Relaxed crystal structures

Tl2SnS3 (Pnma), relaxed in r2SCAN:
{"group": "Pnma", "cell": {"a": 9.17, "b": 3.951, "c": 19.018}, "sites": [["Tl", "4c", -0.0019, 0.25, 0.1988], ["Tl", "4c", 0.2085, 0.25, 0.9402], ["Sn", "4c", 0.1659, 0.25, 0.6294], ["S", "4c", -0.0065, 0.25, 0.391], ["S", "4c", 0.2519, 0.25, 0.746], ["S", "4c", 0.3637, 0.25, 0.5491]]}

K2SnS3 (Pnma), relaxed in r2SCAN:
{"group": "Pnma", "cell": {"a": 9.614, "b": 4.046, "c": 17.753}, "sites": [["K", "4c", 0.0635, 0.25, 0.2149], ["K", "4c", 0.2225, 0.25, 0.9416], ["Sn", "4c", 0.1521, 0.25, 0.6316], ["S", "4c", -0.01, 0.25, 0.4061], ["S", "4c", 0.1858, 0.25, 0.7625], ["S", "4c", 0.364, 0.25, 0.567]]}

K2TiS3 (Cmcm), relaxed in r2SCAN:
{"group": "Cmcm", "cell": {"a": 11.703, "b": 8.364, "c": 6.514}, "sites": [["K", "8g", 0.1589, 0.1653, 0.25], ["Ti", "4c", 0, 0.5851, 0.25], ["S", "4c", 0, 0.8491, 0.25], ["S", "8e", 0.3618, 0, 0]]}

K2MoS3 (P321), relaxed in r2SCAN:
{"group": "P321", "cell": {"a": 5.452, "c": 19.123}, "sites": [["Mo", "1a", 0, 0, 0], ["Mo", "2d", "1/3", "2/3", -0.0003], ["S", "6g", 0.3336, 0.0008, 0.082], ["S", "1b", 0, 0, 0.5], ["S", "2d", "1/3", "2/3", 0.7154], ["K", "2d", "1/3", "2/3", 0.5505], ["K", "2c", 0, 0, 0.6654], ["K", "2d", "1/3", "2/3", 0.2337]]}

Sr2HgS3 (Cmcm), relaxed in r2SCAN:
{"group": "Cmcm", "cell": {"a": 4.319, "b": 7.414, "c": 41.452}, "sites": [["Sr", "8f", 0, 0.3337, 0.0419], ["Sr", "8f", 0, -0.0021, 0.1258], ["Hg", "8f", 0, 0.5364, 0.2076], ["S", "4a", 0, 0, 0], ["S", "8f", 0, 0.6677, 0.0838], ["S", "8f", 0, 0.3285, 0.165], ["S", "4c", 0, 0.7459, 0.25]]}

Sr2HgS3 (C2/m), relaxed in r2SCAN:
{"group": "C2/m", "cell": {"a": 7.471, "b": 4.36, "c": 10.484, "beta": 101.55}, "sites": [["Sr", "4i", 0.3773, 0, 0.1684], ["Hg", "2c", 0, 0, 0.5], ["S", "2a", 0, 0, 0], ["S", "4i", 0.7523, 0, 0.3242]]}

Sr2HgS3 (C2), relaxed in r2SCAN:
{"group": "C2", "cell": {"a": 7.461, "b": 4.289, "c": 21.192, "beta": 105.07}, "sites": [["Sr", "4c", 0.3958, 0.0054, 0.0849], ["Sr", "4c", 0.1891, 0, 0.2548], ["Hg", "4c", 0.5517, 0.3237, 0.4197], ["S", "2a", 0, 0.0056, 0], ["S", "4c", 0.7915, 0.0056, 0.1697], ["S", "4c", 0.5816, -0.0062, 0.3344], ["S", "2b", 0, 0.1673, 0.5]]}
